Relaxed point defects in ScHf4N5 (R-3m)

Each is one defect in a periodic cell, named by the atoms that it adds and removes. Nearby atoms may have rearranged, and its site needn't be the most stable one. Unless it was free, the lattice is the bulk crystal's, which may come from another functional.

Ti in place of one N atom (Hf36N44Sc9Ti), relaxed in r2SCAN:
90
Lattice="4.7945 8.3043 0 -9.589 0 0 0 -1.8454 13.0383" pbc="T T T"
N -8.021 0.939 1.289
N -4.794 0.915 1.306
N -1.568 0.939 1.289
N 0 3.662 1.293
N -1.593 6.46 1.313
N 1.593 6.46 1.313
N -6.335 3.728 1.359
N -3.254 3.728 1.359
N -4.794 6.389 1.365
Hf -6.39 1.84 2.599
Hf -3.199 1.84 2.599
Hf 0 1.843 2.592
Hf -4.794 4.609 2.621
Hf -1.595 4.613 2.599
Hf 1.595 4.613 2.599
Hf -3.191 7.391 2.6
Hf 0 7.391 2.571
Hf 3.191 7.391 2.6
N -6.39 -0.008 3.896
N -3.199 -0.008 3.896
N 0 0.001 3.898
N -4.794 2.761 3.911
N -1.593 2.768 3.893
N 1.593 2.768 3.893
N -3.186 5.546 3.907
N 0 5.545 3.888
N 3.186 5.546 3.907
Hf -7.991 0.924 5.205
Hf -4.794 0.921 5.192
Hf -1.598 0.924 5.205
Hf -6.395 3.69 5.202
Hf -3.194 3.69 5.202
Hf 0 3.692 5.212
Hf -4.794 6.461 5.21
Hf -1.595 6.458 5.211
Hf 1.595 6.458 5.211
N -8 -0.916 6.511
N -4.794 -0.91 6.505
N -1.589 -0.916 6.511
N -6.394 1.842 6.511
N -3.195 1.842 6.511
N 0 1.831 6.52
N -4.794 4.616 6.516
N -1.607 4.608 6.507
N 1.607 4.608 6.507
Hf -6.393 -0.011 7.814
Hf -3.196 -0.011 7.814
Hf -4.794 2.766 7.805
Hf -1.588 2.774 7.809
Hf 1.588 2.774 7.809
Hf -3.187 5.544 7.812
Hf 0 5.536 7.772
Hf 3.187 5.544 7.812
Hf 0 -0.005 7.851
N -7.975 0.935 9.108
N -4.794 0.922 9.113
N -1.614 0.935 9.108
N -6.395 3.69 9.11
N -3.194 3.69 9.11
N 0 3.692 9.119
N -4.794 6.439 9.111
N -1.597 6.456 9.12
N 1.597 6.456 9.12
Hf -4.794 -0.918 10.417
Hf -6.386 1.846 10.404
Hf -3.203 1.846 10.404
Hf -4.794 4.607 10.404
Hf -1.602 4.612 10.421
Hf 1.602 4.612 10.421
Hf -8.024 -0.906 10.493
Hf -1.565 -0.906 10.493
Hf 0 1.804 10.494
N -6.308 0.007 11.681
N -3.281 0.007 11.681
N -4.794 2.768 11.677
N -1.646 2.838 11.681
N 1.646 2.838 11.681
N -3.16 5.458 11.684
N 0 5.537 11.695
N 3.16 5.458 11.684
Ti 0 0.001 12.664
Sc -6.419 -1.83 13.023
Sc -3.17 -1.83 13.023
Sc -4.794 0.917 13.026
Sc -7.711 1.084 13.018
Sc -1.878 1.084 13.018
Sc -3.191 3.693 13.024
Sc 0 3.663 13.023
Sc 3.191 3.693 13.024
Sc -4.794 6.133 13.019

Mn in place of one Sc atom (Hf36MnN45Sc8, net moment 4.6 μB), relaxed in r2SCAN:
90
Lattice="4.7945 8.3043 0 -9.589 0 0 0 -1.8454 13.0383" pbc="T T T"
Sc -6.405 0 0
Sc -3.184 0 0
Mn 0 0 0
Sc -4.794 2.767 0.003
Sc -3.203 5.549 0.001
Sc 3.203 5.549 0.001
N -7.971 0.934 1.346
N -4.794 0.921 1.32
N -1.618 0.934 1.346
N -6.395 3.692 1.322
N -3.194 3.692 1.322
N 0 3.687 1.321
N -4.794 6.435 1.345
N -1.602 6.461 1.319
N 1.602 6.461 1.319
Hf 0 1.836 2.584
Hf -6.379 1.852 2.607
Hf -3.21 1.852 2.607
Hf -4.794 4.598 2.608
Hf -1.6 4.611 2.596
Hf 1.6 4.611 2.596
Hf -3.206 7.386 2.583
Hf 0 7.383 2.595
Hf 3.206 7.386 2.583
N -6.398 -0.003 3.898
N -3.191 -0.003 3.898
N 0 0 3.894
N -4.794 2.769 3.911
N -1.594 2.765 3.897
N 1.594 2.765 3.897
N -3.195 5.542 3.898
N 0 5.537 3.897
N 3.195 5.542 3.898
Hf -7.993 0.922 5.209
Hf -4.794 0.926 5.209
Hf -1.596 0.922 5.209
Hf -6.39 3.691 5.212
Hf -3.199 3.691 5.212
Hf 0 3.695 5.207
Hf -4.794 6.463 5.211
Hf -1.595 6.459 5.215
Hf 1.595 6.459 5.215
N -7.989 -0.923 6.519
N -4.794 -0.923 6.519
N -1.6 -0.923 6.519
N -6.394 1.845 6.521
N -3.195 1.845 6.521
N 0 1.845 6.515
N -4.794 4.614 6.523
N -1.6 4.614 6.518
N 1.6 4.614 6.518
Hf -6.39 0 7.824
Hf -3.199 0 7.824
Hf 0 -0.004 7.828
Hf -4.794 2.764 7.831
Hf -1.596 2.768 7.826
Hf 1.596 2.768 7.826
Hf -3.199 5.537 7.829
Hf 0 5.533 7.83
Hf 3.199 5.537 7.829
N -7.99 0.917 9.14
N -4.794 0.922 9.141
N -1.599 0.917 9.14
N -6.388 3.694 9.141
N -3.201 3.694 9.141
N 0 3.69 9.127
N -4.794 6.459 9.145
N -1.604 6.462 9.14
N 1.604 6.462 9.14
Hf -4.794 -0.924 10.443
Hf -6.394 1.848 10.442
Hf -3.195 1.848 10.442
Hf 0 1.861 10.431
Hf -1.584 4.607 10.431
Hf 1.584 4.607 10.431
Hf -8 -0.927 10.456
Hf -1.589 -0.927 10.456
Hf -4.794 4.623 10.454
N -6.397 -0.002 11.719
N -3.192 -0.002 11.719
N 0 0.024 11.693
N -4.794 2.772 11.717
N -1.6 2.767 11.716
N 1.6 2.767 11.716
N -3.176 5.525 11.692
N 0 5.538 11.718
N 3.176 5.525 11.692
Sc -1.592 0.91 13.037
Sc 1.592 0.91 13.037
Sc 0 3.692 13.035

Mn in place of one Hf atom (Hf35MnN45Sc9, net moment 4.5 μB), relaxed in r2SCAN:
90
Lattice="4.7945 8.3043 0 -9.589 0 0 0 -1.8454 13.0383" pbc="T T T"
Sc -6.393 0.002 0.001
Sc -3.196 0.002 0.001
Sc -4.794 2.77 0.001
Sc -6.39 5.535 0.004
Sc -3.199 5.535 0.004
N -7.992 0.921 1.323
N -4.794 0.922 1.321
N -1.597 0.921 1.323
N -6.393 3.689 1.326
N -3.196 3.689 1.326
N 0 3.688 1.318
N -4.794 6.463 1.33
N -1.599 6.461 1.32
N 1.599 6.461 1.32
Hf -6.391 1.846 2.601
Hf -3.198 1.846 2.601
Hf 0 1.844 2.599
Hf -4.794 4.611 2.605
Hf -1.596 4.614 2.598
Hf 1.596 4.614 2.598
Hf -3.197 7.382 2.6
Hf 0 7.378 2.599
Hf 3.197 7.382 2.6
N -6.4 0.002 3.907
N -3.189 0.002 3.907
N 0 0 3.905
N -4.794 2.768 3.905
N -1.597 2.762 3.907
N 1.597 2.762 3.907
N -3.201 5.541 3.908
N 0 5.536 3.872
N 3.201 5.541 3.908
Hf -8.004 0.918 5.233
Hf -4.794 0.923 5.215
Hf -1.585 0.918 5.233
Hf -6.392 3.691 5.214
Hf -3.197 3.691 5.214
Hf 0 3.717 5.189
Hf -1.574 6.447 5.19
Hf 1.574 6.447 5.19
Hf -4.794 6.474 5.231
N -4.794 -0.921 6.526
N -6.392 1.845 6.522
N -3.197 1.845 6.522
N 0 1.864 6.508
N -4.794 4.614 6.522
N -1.6 4.613 6.525
N 1.6 4.613 6.525
N -3.18 7.372 6.507
N 3.18 7.372 6.507
Hf -6.414 -0.001 7.823
Hf -3.175 -0.001 7.823
Mn 0 -0.002 7.83
Hf -1.587 2.747 7.822
Hf 1.587 2.747 7.822
Hf -4.794 2.766 7.841
Hf 0 5.537 7.821
Hf -3.208 5.555 7.825
Hf 3.208 5.555 7.825
N -7.973 0.933 9.149
N -4.794 0.919 9.132
N -1.616 0.933 9.149
N -6.397 3.693 9.132
N -3.192 3.693 9.132
N 0 3.692 9.134
N -4.794 6.44 9.149
N -1.598 6.458 9.132
N 1.598 6.458 9.132
Hf -8 -0.918 10.421
Hf -4.794 -0.915 10.437
Hf -1.589 -0.918 10.421
Hf 0 1.835 10.421
Hf -1.604 4.611 10.437
Hf 1.604 4.611 10.437
Hf -6.372 1.857 10.459
Hf -3.217 1.857 10.459
Hf -4.794 4.591 10.458
N -6.398 -0.001 11.71
N -3.191 -0.001 11.71
N 0 0.001 11.71
N -4.794 2.768 11.745
N -1.594 2.765 11.708
N 1.594 2.765 11.708
N -3.198 5.541 11.71
N 0 5.535 11.709
N 3.198 5.541 11.71
Sc 0 -1.844 13.033
Sc -7.991 0.921 13.034
Sc -1.598 0.921 13.034
Sc 0 3.691 13.033

Mn in place of one N atom (Hf36MnN44Sc9), relaxed in r2SCAN:
90
Lattice="4.7945 8.3043 0 -9.589 0 0 0 -1.8454 13.0383" pbc="T T T"
Sc -6.392 0.001 0.001
Sc -3.197 0.001 0.001
Sc 0 0 0.006
Sc -4.794 2.768 0
Sc -1.598 2.768 0
Sc 1.598 2.768 0
Sc -6.392 5.535 -0.001
Sc -3.197 5.535 -0.001
N -7.996 0.927 1.315
N -4.794 0.926 1.297
N -1.593 0.927 1.315
N -6.392 3.691 1.319
N -3.197 3.691 1.319
N 0 3.684 1.313
N -4.794 6.456 1.325
N -1.6 6.454 1.304
N 1.6 6.454 1.304
Hf 0 7.384 2.54
Hf -6.383 1.841 2.586
Hf -3.206 1.841 2.586
Hf 0 1.843 2.614
Hf -4.794 4.61 2.6
Hf -1.598 4.62 2.58
Hf 1.598 4.62 2.58
Hf -3.189 7.379 2.581
Hf 3.189 7.379 2.581
N 0 -0.043 3.831
N -1.635 2.791 3.83
N 1.635 2.791 3.83
N -6.37 -0.018 3.869
N -3.219 -0.018 3.869
N -4.794 2.785 3.899
N -3.205 5.531 3.896
N 3.205 5.531 3.896
N 0 5.564 3.867
Hf -7.955 0.901 5.181
Hf -4.794 0.926 5.186
Hf -1.634 0.901 5.181
Hf -6.414 3.677 5.217
Hf -3.175 3.677 5.217
Hf 0 3.731 5.184
Hf -4.794 6.487 5.217
Hf -1.599 6.458 5.195
Hf 1.599 6.458 5.195
N -4.794 -0.922 6.525
N -6.313 1.845 6.519
N -3.276 1.845 6.519
Mn 0 1.845 6.519
N -4.794 4.613 6.514
N -1.638 4.681 6.518
N 1.638 4.681 6.518
N -3.157 7.314 6.52
N 3.157 7.314 6.52
Hf -6.414 0.014 7.821
Hf -3.175 0.014 7.821
Hf -3.195 5.537 7.844
Hf 0 5.508 7.821
Hf 3.195 5.537 7.844
Hf 0 -0.04 7.854
Hf -4.794 2.765 7.852
Hf -1.634 2.79 7.857
Hf 1.634 2.79 7.857
N -4.794 0.906 9.139
N -1.589 6.464 9.142
N 1.589 6.464 9.142
N -7.954 0.9 9.208
N -1.635 0.9 9.208
N -6.37 3.709 9.169
N -3.219 3.709 9.169
N 0 3.734 9.208
N -4.794 6.431 9.172
Hf -4.794 -0.919 10.439
Hf 0 1.848 10.424
Hf -7.991 -0.929 10.458
Hf -1.598 -0.929 10.458
Hf -6.383 1.85 10.452
Hf -3.206 1.85 10.452
Hf -4.794 4.611 10.498
Hf -1.606 4.617 10.457
Hf 1.606 4.617 10.457
N -6.392 0 11.72
N -3.197 0 11.72
N 0 0.007 11.725
N -4.794 2.765 11.742
N -1.593 2.763 11.723
N 1.593 2.763 11.723
N -3.194 5.541 11.735
N 0 5.539 11.713
N 3.194 5.541 11.735
Sc 0 3.691 13.032

Co in place of one Sc atom (CoHf36N45Sc8, net moment 2.1 μB), relaxed in r2SCAN:
90
Lattice="4.7945 8.3043 0 -9.589 0 0 0 -1.8454 13.0383" pbc="T T T"
Sc -6.416 0 0
Sc -3.173 0 0
Co 0 0 0
Sc -4.794 2.766 0.005
Sc -3.21 5.562 0.003
Sc 3.21 5.562 0.003
N -4.794 0.92 1.317
N -6.396 3.693 1.32
N -3.193 3.693 1.32
N 0 3.683 1.319
N -1.606 6.462 1.316
N 1.606 6.462 1.316
N -7.959 0.941 1.355
N -1.63 0.941 1.355
N -4.794 6.419 1.353
Hf 0 1.826 2.564
Hf -6.372 1.855 2.61
Hf -3.217 1.855 2.61
Hf -4.794 4.591 2.611
Hf -1.602 4.61 2.596
Hf 1.602 4.61 2.596
Hf -3.216 7.391 2.563
Hf 0 7.386 2.594
Hf 3.216 7.391 2.563
N -6.404 -0.007 3.895
N -3.185 -0.007 3.895
N 0 0.001 3.885
N -4.794 2.769 3.911
N -1.587 2.762 3.894
N 1.587 2.762 3.894
N -3.195 5.548 3.894
N 0 5.536 3.894
N 3.195 5.548 3.894
Hf -7.994 0.92 5.206
Hf -4.794 0.928 5.205
Hf -1.595 0.92 5.206
Hf -6.387 3.689 5.212
Hf -3.202 3.689 5.212
Hf 0 3.697 5.206
Hf -4.794 6.463 5.21
Hf -1.593 6.459 5.217
Hf 1.593 6.459 5.217
N -7.989 -0.923 6.519
N -4.794 -0.923 6.519
N -1.6 -0.923 6.519
N -6.396 1.846 6.523
N -3.193 1.846 6.523
N 0 1.846 6.511
N -4.794 4.613 6.527
N -1.601 4.613 6.515
N 1.601 4.613 6.515
Hf -6.388 0 7.821
Hf -3.201 0 7.821
Hf 0 -0.004 7.829
Hf -4.794 2.762 7.833
Hf -1.593 2.77 7.827
Hf 1.593 2.77 7.827
Hf -3.2 5.539 7.833
Hf 0 5.531 7.833
Hf 3.2 5.539 7.833
N -7.989 0.91 9.144
N -4.794 0.923 9.144
N -1.6 0.91 9.144
N -6.382 3.697 9.145
N -3.207 3.697 9.145
N 0 3.689 9.127
N -1.609 6.466 9.143
N 1.609 6.466 9.143
N -4.794 6.458 9.154
Hf -4.794 -0.927 10.445
Hf -6.396 1.849 10.442
Hf -3.193 1.849 10.442
Hf 0 1.868 10.428
Hf -1.578 4.604 10.428
Hf 1.578 4.604 10.428
Hf -8.01 -0.932 10.475
Hf -1.579 -0.932 10.475
Hf -4.794 4.633 10.474
N -6.401 -0.003 11.722
N -3.188 -0.003 11.722
N 0 0.04 11.685
N -4.794 2.776 11.719
N -1.602 2.766 11.718
N 1.602 2.766 11.718
N -3.164 5.518 11.683
N 0 5.539 11.721
N 3.164 5.518 11.683
Sc -8.004 0.897 13.036
Sc -1.585 0.897 13.036
Sc 0 3.693 13.033

Co in place of one Hf atom (CoHf35N45Sc9, net moment 2.1 μB), relaxed in r2SCAN:
90
Lattice="4.7945 8.3043 0 -9.589 0 0 0 -1.8454 13.0383" pbc="T T T"
Sc 0 0.025 0.04
Sc -4.794 2.762 0.006
Sc -1.575 2.755 0.039
Sc 1.575 2.755 0.039
Sc -3.192 5.54 0.009
Sc 3.192 5.54 0.009
N -7.935 0.89 1.301
N -4.794 0.927 1.338
N -1.654 0.89 1.301
N -6.401 3.686 1.333
N -3.188 3.686 1.333
N 0 3.759 1.298
N -4.794 6.467 1.331
N -1.602 6.455 1.336
N 1.602 6.455 1.336
Co 0 1.851 2.421
Hf -6.437 1.841 2.598
Hf -3.152 1.841 2.598
Hf -4.794 4.611 2.615
Hf -1.572 4.573 2.594
Hf 1.572 4.573 2.594
Hf -3.217 7.425 2.6
Hf 0 7.383 2.585
Hf 3.217 7.425 2.6
N -6.394 0.001 3.896
N -3.195 0.001 3.896
N 0 -0.032 3.928
N -4.794 2.759 3.891
N -1.626 2.784 3.929
N 1.626 2.784 3.929
N -3.186 5.541 3.893
N 0 5.533 3.898
N 3.186 5.541 3.893
Hf -8.014 0.933 5.181
Hf -4.794 0.93 5.207
Hf -1.575 0.933 5.181
Hf -6.358 3.709 5.242
Hf -3.231 3.709 5.242
Hf 0 3.664 5.183
Hf -4.794 6.42 5.244
Hf -1.603 6.457 5.213
Hf 1.603 6.457 5.213
N -7.995 -0.915 6.51
N -1.594 -0.915 6.51
N -6.403 1.845 6.51
N -3.186 1.845 6.51
N 0 1.846 6.515
N -1.592 4.606 6.508
N 1.592 4.606 6.508
N 0 7.379 6.508
N -4.794 4.614 6.564
Hf -6.39 -0.001 7.827
Hf -3.199 -0.001 7.827
Hf 0 0.004 7.822
Hf -4.794 2.764 7.825
Hf -1.595 2.766 7.822
Hf 1.595 2.766 7.822
Hf -3.193 5.538 7.829
Hf 0 5.536 7.826
Hf 3.193 5.538 7.829
N -7.992 0.923 9.14
N -4.794 0.93 9.145
N -1.597 0.923 9.14
N -6.39 3.689 9.143
N -3.199 3.689 9.143
N 0 3.686 9.131
N -4.794 6.46 9.143
N -1.603 6.46 9.136
N 1.603 6.46 9.136
Hf -7.988 -0.921 10.448
Hf -4.794 -0.925 10.435
Hf -1.601 -0.921 10.448
Hf -6.394 1.842 10.445
Hf -3.195 1.842 10.445
Hf 0 1.847 10.439
Hf -1.593 4.617 10.433
Hf 1.593 4.617 10.433
Hf -4.794 4.615 10.456
N -6.396 0.003 11.72
N -3.193 0.003 11.72
N 0 0 11.728
N -4.794 2.769 11.724
N -1.6 2.765 11.718
N 1.6 2.765 11.718
N -3.202 5.537 11.721
N 0 5.536 11.721
N 3.202 5.537 11.721
Sc 0 3.699 13.018
Sc -1.59 6.455 13.017
Sc 1.59 6.455 13.017

Co in place of one N atom (CoHf36N44Sc9), relaxed in r2SCAN:
90
Lattice="4.7945 8.3043 0 -9.589 0 0 0 -1.8454 13.0383" pbc="T T T"
Sc -6.39 0.001 0.002
Sc -3.199 0.001 0.002
Sc -7.99 2.768 0
Sc -4.794 2.768 0
Sc -1.599 2.768 0
Sc 4.794 8.303 0.004
N -7.996 0.926 1.317
N -4.794 0.927 1.299
N -1.593 0.926 1.317
N -6.393 3.691 1.318
N -3.196 3.691 1.318
N 0 3.686 1.317
N -4.794 6.458 1.326
N -1.603 6.454 1.305
N 1.603 6.454 1.305
Hf -6.382 1.841 2.586
Hf -3.207 1.841 2.586
Hf 0 1.845 2.612
Hf -4.794 4.61 2.599
Hf -1.599 4.621 2.581
Hf 1.599 4.621 2.581
Hf -3.188 7.377 2.581
Hf 0 7.384 2.562
Hf 3.188 7.377 2.581
N 0 -0.033 3.847
N -1.624 2.784 3.846
N 1.624 2.784 3.846
N -6.379 -0.013 3.875
N -3.21 -0.013 3.875
N -4.794 2.784 3.902
N -3.204 5.531 3.896
N 3.204 5.531 3.896
N 0 5.555 3.871
Hf -7.948 0.897 5.178
Hf -4.794 0.922 5.188
Hf -1.641 0.897 5.178
Hf -6.411 3.68 5.215
Hf -3.178 3.68 5.215
Hf 0 3.742 5.18
Hf -4.794 6.478 5.217
Hf -1.598 6.458 5.198
Hf 1.598 6.458 5.198
N -4.794 -0.92 6.526
N -6.332 1.845 6.519
N -3.257 1.845 6.519
Co 0 1.845 6.519
N -4.794 4.611 6.512
N -1.628 4.663 6.52
N 1.628 4.663 6.52
N -3.166 7.332 6.519
N 3.166 7.332 6.519
Hf -6.411 0.011 7.824
Hf -3.178 0.011 7.824
Hf -3.196 5.537 7.84
Hf 0 5.517 7.821
Hf 3.196 5.537 7.84
Hf 0 -0.051 7.858
Hf -4.794 2.769 7.85
Hf -1.641 2.794 7.86
Hf 1.641 2.794 7.86
N -4.794 0.907 9.136
N -1.59 6.464 9.142
N 1.59 6.464 9.142
N -7.965 0.907 9.193
N -1.624 0.907 9.193
N -6.379 3.703 9.163
N -3.21 3.703 9.163
N 0 3.724 9.191
N -4.794 6.44 9.167
Hf -4.794 -0.919 10.439
Hf 0 1.846 10.427
Hf -7.99 -0.93 10.457
Hf -1.599 -0.93 10.457
Hf -6.382 1.85 10.452
Hf -3.207 1.85 10.452
Hf -4.794 4.612 10.476
Hf -1.607 4.618 10.458
Hf 1.607 4.618 10.458
N -6.393 0 11.72
N -3.196 0 11.72
N 0 0.005 11.722
N -4.794 2.764 11.74
N -1.593 2.764 11.721
N 1.593 2.764 11.721
N -3.192 5.542 11.733
N 0 5.537 11.713
N 3.192 5.542 11.733
Sc -6.39 3.69 13.036
Sc -3.199 3.69 13.036
Sc 0 3.693 13.034

Fe in place of one Sc atom (FeHf36N45Sc8, net moment 3.1 μB), relaxed in r2SCAN:
90
Lattice="4.7945 8.3043 0 -9.589 0 0 0 -1.8454 13.0383" pbc="T T T"
Sc -6.413 0 0
Sc -3.176 0 0
Fe 0 0 0
Sc -4.794 2.767 0.005
Sc -3.211 5.561 0.002
Sc 3.211 5.561 0.002
N -7.965 0.938 1.346
N -4.794 0.92 1.317
N -1.624 0.938 1.346
N -6.396 3.692 1.321
N -3.193 3.692 1.321
N 0 3.686 1.32
N -4.794 6.421 1.347
N -1.603 6.461 1.318
N 1.603 6.461 1.318
Hf -6.38 1.85 2.606
Hf -3.209 1.85 2.606
Hf 0 1.83 2.57
Hf -4.794 4.599 2.607
Hf -1.602 4.61 2.597
Hf 1.602 4.61 2.597
Hf -3.216 7.391 2.563
Hf 0 7.386 2.597
Hf 3.216 7.391 2.563
N -6.402 -0.007 3.896
N -3.187 -0.007 3.896
N 0 0 3.888
N -4.794 2.768 3.903
N -1.589 2.765 3.897
N 1.589 2.765 3.897
N -3.194 5.547 3.895
N 0 5.534 3.895
N 3.194 5.547 3.895
Hf -7.991 0.921 5.207
Hf -4.794 0.928 5.208
Hf -1.598 0.921 5.207
Hf -6.387 3.689 5.212
Hf -3.202 3.689 5.212
Hf 0 3.696 5.209
Hf -4.794 6.459 5.209
Hf -1.593 6.46 5.215
Hf 1.593 6.46 5.215
N -7.991 -0.923 6.519
N -4.794 -0.923 6.519
N -1.598 -0.923 6.519
N -6.396 1.845 6.524
N -3.193 1.845 6.524
N 0 1.845 6.51
N -4.794 4.614 6.529
N -1.602 4.614 6.514
N 1.602 4.614 6.514
Hf -6.387 -0.001 7.823
Hf -3.202 -0.001 7.823
Hf 0 0 7.829
Hf -4.794 2.763 7.829
Hf -1.592 2.77 7.826
Hf 1.592 2.77 7.826
Hf -3.196 5.538 7.831
Hf 0 5.531 7.83
Hf 3.196 5.538 7.831
N -7.989 0.912 9.143
N -4.794 0.925 9.143
N -1.6 0.912 9.143
N -6.384 3.694 9.142
N -3.205 3.694 9.142
N 0 3.691 9.136
N -4.794 6.459 9.15
N -1.608 6.466 9.143
N 1.608 6.466 9.143
Hf -4.794 -0.927 10.442
Hf -6.397 1.849 10.441
Hf -3.192 1.849 10.441
Hf 0 1.86 10.431
Hf -1.585 4.609 10.432
Hf 1.585 4.609 10.432
Hf -8.01 -0.932 10.475
Hf -1.579 -0.932 10.475
Hf -4.794 4.629 10.468
N -6.398 -0.002 11.72
N -3.191 -0.002 11.72
N 0 0.038 11.691
N -4.794 2.773 11.718
N -1.601 2.767 11.717
N 1.601 2.767 11.717
N -3.171 5.521 11.692
N 0 5.538 11.721
N 3.171 5.521 11.692
Sc -1.584 0.897 13.036
Sc 1.584 0.897 13.036
Sc 0 3.692 13.034

Fe in place of one Hf atom (FeHf35N45Sc9, net moment 3.2 μB), relaxed in r2SCAN:
90
Lattice="4.7945 8.3043 0 -9.589 0 0 0 -1.8454 13.0383" pbc="T T T"
Sc -6.393 0.003 0
Sc -3.196 0.003 0
Sc -4.794 2.769 0.001
Sc -6.39 5.535 0.006
Sc -3.199 5.535 0.006
N -7.993 0.922 1.323
N -4.794 0.92 1.32
N -1.596 0.922 1.323
N -6.395 3.689 1.327
N -3.194 3.689 1.327
N 0 3.688 1.317
N -4.794 6.464 1.331
N -1.599 6.461 1.318
N 1.599 6.461 1.318
Hf -6.386 1.848 2.602
Hf -3.203 1.848 2.602
Hf 0 1.841 2.6
Hf -4.794 4.607 2.604
Hf -1.594 4.616 2.598
Hf 1.594 4.616 2.598
Hf -3.2 7.383 2.601
Hf 0 7.376 2.601
Hf 3.2 7.383 2.601
N -6.404 0.003 3.909
N -3.185 0.003 3.909
N 0 0 3.906
N -4.794 2.769 3.906
N -1.596 2.758 3.909
N 1.596 2.758 3.909
N -3.204 5.544 3.91
N 0 5.535 3.868
N 3.204 5.544 3.91
Hf -8.014 0.912 5.246
Hf -4.794 0.925 5.217
Hf -1.575 0.912 5.246
Hf -6.391 3.69 5.215
Hf -3.198 3.69 5.215
Hf 0 3.726 5.187
Hf -1.567 6.443 5.188
Hf 1.567 6.443 5.188
Hf -4.794 6.483 5.243
N -4.794 -0.917 6.531
N -6.394 1.844 6.525
N -3.195 1.844 6.525
N 0 1.873 6.499
N -4.794 4.615 6.524
N -1.604 4.611 6.531
N 1.604 4.611 6.531
N -3.173 7.369 6.5
N 3.173 7.369 6.5
Hf -6.428 -0.001 7.82
Hf -3.161 -0.001 7.82
Hf -1.578 2.734 7.816
Hf 1.578 2.734 7.816
Hf -4.794 2.767 7.846
Hf 0 5.537 7.821
Hf -3.216 5.569 7.82
Hf 3.216 5.569 7.82
Fe 0 -0.006 7.895
N -4.794 0.915 9.125
N -6.402 3.696 9.127
N -3.187 3.696 9.127
N 0 3.689 9.132
N -1.6 6.459 9.129
N 1.6 6.459 9.129
N -7.959 0.942 9.154
N -1.63 0.942 9.154
N -4.794 6.421 9.155
Hf -8.007 -0.914 10.406
Hf -4.794 -0.911 10.436
Hf -1.582 -0.914 10.406
Hf 0 1.828 10.407
Hf -1.607 4.61 10.436
Hf 1.607 4.61 10.436
Hf -6.371 1.856 10.462
Hf -3.218 1.856 10.462
Hf -4.794 4.591 10.461
N -6.401 -0.003 11.708
N -3.188 -0.003 11.708
N 0 0.001 11.704
N -4.794 2.77 11.74
N -1.591 2.764 11.706
N 1.591 2.764 11.706
N -3.197 5.543 11.707
N 0 5.533 11.705
N 3.197 5.543 11.707
Sc -7.989 0.921 13.031
Sc -1.6 0.921 13.031
Sc 0 3.691 13.03
Sc 4.794 6.459 13.029

Fe in place of one N atom (FeHf36N44Sc9), relaxed in r2SCAN:
90
Lattice="4.7945 8.3043 0 -9.589 0 0 0 -1.8454 13.0383" pbc="T T T"
Sc -6.391 0.001 0.002
Sc -3.198 0.001 0.002
Sc -4.794 2.768 0
Sc -1.598 2.768 0
Sc 1.598 2.768 0
Sc 4.794 8.303 0.004
N -7.996 0.927 1.316
N -4.794 0.926 1.297
N -1.593 0.927 1.316
N -6.393 3.69 1.319
N -3.196 3.69 1.319
N 0 3.685 1.315
N -4.794 6.458 1.326
N -1.602 6.454 1.304
N 1.602 6.454 1.304
Hf -6.382 1.841 2.587
Hf -3.207 1.841 2.587
Hf 0 1.844 2.613
Hf -4.794 4.61 2.6
Hf -1.599 4.622 2.581
Hf 1.599 4.622 2.581
Hf -3.187 7.377 2.581
Hf 0 7.384 2.552
Hf 3.187 7.377 2.581
N 0 -0.038 3.839
N -1.629 2.788 3.838
N 1.629 2.788 3.838
N -6.377 -0.014 3.875
N -3.212 -0.014 3.875
N -4.794 2.784 3.901
N -3.204 5.531 3.896
N 3.204 5.531 3.896
N 0 5.556 3.872
Hf -7.956 0.901 5.184
Hf -4.794 0.924 5.186
Hf -1.633 0.901 5.184
Hf -6.412 3.679 5.215
Hf -3.177 3.679 5.215
Hf 0 3.73 5.186
Hf -4.794 6.482 5.217
Hf -1.599 6.458 5.196
Hf 1.599 6.458 5.196
N -4.794 -0.921 6.525
N -6.322 1.845 6.519
N -3.267 1.845 6.519
Fe 0 1.845 6.519
N -4.794 4.612 6.514
N -1.634 4.673 6.519
N 1.634 4.673 6.519
N -3.161 7.322 6.519
N 3.161 7.322 6.519
Hf -6.412 0.012 7.823
Hf -3.177 0.012 7.823
Hf -3.196 5.537 7.843
Hf 0 5.513 7.821
Hf 3.196 5.537 7.843
Hf 0 -0.039 7.852
Hf -4.794 2.767 7.852
Hf -1.633 2.789 7.854
Hf 1.633 2.789 7.854
N -4.794 0.906 9.137
N -1.59 6.464 9.142
N 1.59 6.464 9.142
N -7.96 0.903 9.201
N -1.629 0.903 9.201
N -6.377 3.705 9.163
N -3.212 3.705 9.163
N 0 3.729 9.2
N -4.794 6.439 9.167
Hf -4.794 -0.919 10.438
Hf 0 1.847 10.425
Hf -7.99 -0.931 10.458
Hf -1.599 -0.931 10.458
Hf -6.382 1.85 10.452
Hf -3.207 1.85 10.452
Hf -4.794 4.611 10.486
Hf -1.607 4.618 10.457
Hf 1.607 4.618 10.457
N -6.393 0 11.72
N -3.196 0 11.72
N 0 0.006 11.724
N -4.794 2.764 11.741
N -1.593 2.764 11.722
N 1.593 2.764 11.722
N -3.193 5.541 11.734
N 0 5.537 11.712
N 3.193 5.541 11.734
Sc -6.391 3.69 13.036
Sc -3.198 3.69 13.036
Sc 0 3.692 13.034
